Relaxed structures from a DFT study of cyclo[CH(SiCl3)CHCHCHCH] adsorbed on Si-terminated ZrSi2(021) (axes c < a < b)

They can include metastable forms and reference structures, such as a clean host or a free molecule. Learned potentials proposed many of the starting structures, and made any amorphous part.

A slab (C5Cl3H5Si37Zr18), relaxed in rev-vdW-DF2 with the first 30 atoms held:
68
Lattice="9.9472 0 0 -3.7619 9.2084 0 0 0 27.5" pbc="T T F"
Si 2.498 0.55 6
Si 4.559 3.619 6
Si 6.621 6.689 6
Si 7.399 1.712 6.352
Si -0.487 4.781 6.352
Si 1.575 7.851 6.352
Zr 9.669 0.187 7.045
Zr 1.783 3.256 7.045
Zr 3.845 6.326 7.045
Zr 4.782 1.242 7.301
Zr 6.844 4.311 7.301
Zr -1.041 7.381 7.301
Si -0.833 2.787 7.993
Si 1.229 5.856 7.993
Si 3.291 8.926 7.993
Si 2.007 0.879 8.345
Si 4.068 3.949 8.345
Si 6.13 7.018 8.345
Si 5.917 2.707 9.291
Si -1.969 5.777 9.291
Si 0.093 8.846 9.291
Si 8.756 0.8 9.642
Si 0.871 3.869 9.642
Si 2.932 6.939 9.642
Zr 3.141 2.345 10.335
Zr 5.202 5.414 10.335
Zr -2.683 8.484 10.335
Zr 6.14 0.33 10.591
Zr 8.202 3.4 10.591
Zr 0.316 6.469 10.591
Si 0.51 1.896 11.284
Si 2.564 4.96 11.274
Si 4.623 8.02 11.284
Si 5.399 3.055 11.646
Si -2.454 6.095 11.629
Si -0.385 9.175 11.629
Si 7.226 1.828 12.575
Si -0.634 4.867 12.576
Si 1.44 7.954 12.576
Si -3.554 9.069 12.989
Si 2.276 2.961 13.06
Si 4.305 5.981 13.06
Zr 4.573 1.387 13.61
Zr 6.631 4.451 13.61
Zr -1.197 7.486 13.575
Zr -0.418 2.469 13.824
Zr 3.741 8.662 13.824
Zr 1.677 5.555 13.871
Si 1.916 0.91 14.411
Si 6.067 7.091 14.411
Si 3.896 4.065 14.583
Si 6.953 2.011 14.888
Si -0.866 5.003 14.913
Si 1.226 8.118 14.913
H -1.536 7.713 16.047
C 1.37 0.57 16.298
C 6.175 7.726 16.297
C -0.081 0.874 16.445
C 5.346 8.955 16.444
H -0.472 1.894 16.556
C -2.338 8.251 16.609
H 4.254 8.933 16.556
H 2.029 1.188 16.93
H 5.85 6.882 16.929
Si -1.798 7.887 18.374
Cl -1.764 5.849 18.639
Cl 0.101 8.626 18.643
Cl -3.041 8.72 19.772

A slab (C5Cl3H5Si37Zr18), relaxed in rev-vdW-DF2 with the first 30 atoms held:
68
Lattice="9.9472 0 0 -3.7619 9.2084 0 0 0 27.5" pbc="T T F"
Si 2.498 0.55 6
Si 4.559 3.619 6
Si 6.621 6.689 6
Si 7.399 1.712 6.352
Si -0.487 4.781 6.352
Si 1.575 7.851 6.352
Zr 9.669 0.187 7.045
Zr 1.783 3.256 7.045
Zr 3.845 6.326 7.045
Zr 4.782 1.242 7.301
Zr 6.844 4.311 7.301
Zr -1.041 7.381 7.301
Si -0.833 2.787 7.993
Si 1.229 5.856 7.993
Si 3.291 8.926 7.993
Si 2.007 0.879 8.345
Si 4.068 3.949 8.345
Si 6.13 7.018 8.345
Si 5.917 2.707 9.291
Si -1.969 5.777 9.291
Si 0.093 8.846 9.291
Si 8.756 0.8 9.642
Si 0.871 3.869 9.642
Si 2.932 6.939 9.642
Zr 3.141 2.345 10.335
Zr 5.202 5.414 10.335
Zr -2.683 8.484 10.335
Zr 6.14 0.33 10.591
Zr 8.202 3.4 10.591
Zr 0.316 6.469 10.591
Si 0.513 1.89 11.27
Si 2.567 4.957 11.275
Si 4.63 8.019 11.27
Si -2.46 6.119 11.65
Si -0.41 9.171 11.65
Si 5.395 3.057 11.653
Si 7.225 1.829 12.554
Si -0.646 4.892 12.567
Si 1.412 7.956 12.568
Si 2.28 2.973 13.037
Si 4.295 5.973 13.036
Si -3.553 9.068 13.008
Zr 4.568 1.394 13.623
Zr 6.622 4.452 13.623
Zr -1.21 7.494 13.68
Zr -0.416 2.494 13.772
Zr 3.719 8.65 13.771
Zr 1.673 5.557 13.872
Si 1.875 0.95 14.449
Si 6.012 7.113 14.448
Si 3.896 4.064 14.57
Si 7.013 1.971 14.876
Si -0.852 4.972 14.898
Si 1.261 8.116 14.898
H 9.194 0.508 15.829
C 1.415 0.543 16.343
C 6.209 7.694 16.343
C 9.904 0.029 16.532
C -2.312 7.409 16.709
C -1.552 8.533 16.708
H 1.666 1.426 16.953
H -1.963 6.419 16.996
H 5.481 7.131 16.951
H -0.502 8.578 16.995
Si 9.191 0.513 18.197
Cl -0.813 2.567 18.309
Cl 3.507 8.996 18.32
Cl -3.44 9.005 19.786
